Relaxed crystal structures

CrNbSe5 (P21/m), relaxed in r2SCAN+rVV10:
{"group": "P2_1/m", "cell": {"a": 9.153, "b": 3.539, "c": 10.469, "beta": 116.8}, "sites": [["Cr", "2e", 0.0736, 0.25, 0.3949], ["Nb", "2e", 0.7645, 0.25, 0.8619], ["Se", "2e", 0.019, 0.25, 0.1347], ["Se", "2e", 0.1393, 0.25, 0.6513], ["Se", "2e", 0.3356, 0.25, 0.0041], ["Se", "2e", 0.4757, 0.25, 0.2579], ["Se", "2e", 0.7201, 0.25, 0.5856]]}

Co2Nb4Se13 (C2/m), relaxed in r2SCAN+rVV10:
{"group": "C2/m", "cell": {"a": 13.091, "b": 3.397, "c": 19.552, "beta": 107.46}, "sites": [["Co", "4i", 0.2306, 0, 0.2854], ["Nb", "4i", 0.2587, 0, 0.5911], ["Nb", "4i", 0.3722, 0, 0.8421], ["Se", "2a", 0, 0, 0], ["Se", "4i", 0.031, 0, 0.8738], ["Se", "4i", 0.1269, 0, 0.4555], ["Se", "4i", 0.1831, 0, 0.7598], ["Se", "4i", 0.2011, 0, 0.0822], ["Se", "4i", 0.3758, 0, 0.3902], ["Se", "4i", 0.3985, 0, 0.714]]}

NbWSeS3 (Pm), relaxed in r2SCAN+rVV10:
{"group": "Pm", "cell": {"a": 5.713, "b": 3.295, "c": 6.476, "beta": 107.09}, "sites": [["Nb", "1a", 0, 0, 0], ["W", "1b", 0.4811, 0.5, 0.0006], ["Se", "1a", 0.7424, 0, 0.271], ["S", "1a", 0.5718, 0, 0.7607], ["S", "1b", 0.0772, 0.5, 0.747], ["S", "1b", 0.2454, 0.5, 0.2525]]}

NbWSe4 (Pm), relaxed in r2SCAN+rVV10:
{"group": "Pm", "cell": {"a": 5.87, "b": 3.381, "c": 6.744, "beta": 106.98}, "sites": [["Nb", "1a", 0, 0, 0], ["W", "1b", 0.4783, 0.5, -0.0003], ["Se", "1a", 0.7359, 0, 0.2512], ["Se", "1a", 0.5676, 0, 0.7483], ["Se", "1b", 0.071, 0.5, 0.7353], ["Se", "1b", 0.2484, 0.5, 0.2636]]}

PtNb8Se20 (C2/m), relaxed in r2SCAN+rVV10:
{"group": "C2/m", "cell": {"a": 20.345, "b": 3.461, "c": 19.449, "beta": 106.71}, "sites": [["Pt", "2a", 0, 0, 0], ["Nb", "4i", 0.1709, 0, 0.8106], ["Nb", "4i", 0.2299, 0, 0.2792], ["Nb", "4i", 0.3485, 0, 0.5568], ["Nb", "4i", 0.4218, 0, 0.0928], ["Se", "4i", 0.0212, 0, 0.1311], ["Se", "4i", 0.0512, 0, 0.3893], ["Se", "4i", 0.0968, 0, 0.5154], ["Se", "4i", 0.1218, 0, 0.0101], ["Se", "4i", 0.1699, 0, 0.6763], ["Se", "4i", 0.2447, 0, 0.4277], ["Se", "4i", 0.2931, 0, 0.0861], ["Se", "4i", 0.3018, 0, 0.8257], ["Se", "4i", 0.3605, 0, 0.699], ["Se", "4i", 0.4294, 0, 0.2295]]}

NbSe2 (P63/mmc), no spin, relaxed in r2SCAN+rVV10:
{"group": "P6_3/mmc", "cell": {"a": 3.465, "c": 12.659}, "sites": [["Nb", "2b", 0, 0, 0.25], ["Se", "4f", "1/3", "2/3", 0.1187]]}

MnNbSe5 (P21/m), relaxed in r2SCAN+rVV10:
{"group": "P2_1/m", "cell": {"a": 9.181, "b": 3.536, "c": 10.57, "beta": 116.25}, "sites": [["Mn", "2e", 0.0738, 0.25, 0.3947], ["Nb", "2e", 0.7671, 0.25, 0.8659], ["Se", "2e", 0.0187, 0.25, 0.1305], ["Se", "2e", 0.1362, 0.25, 0.6568], ["Se", "2e", 0.3335, 0.25, 1.0007], ["Se", "2e", 0.4713, 0.25, 0.2519], ["Se", "2e", 0.7241, 0.25, 0.5903]]}
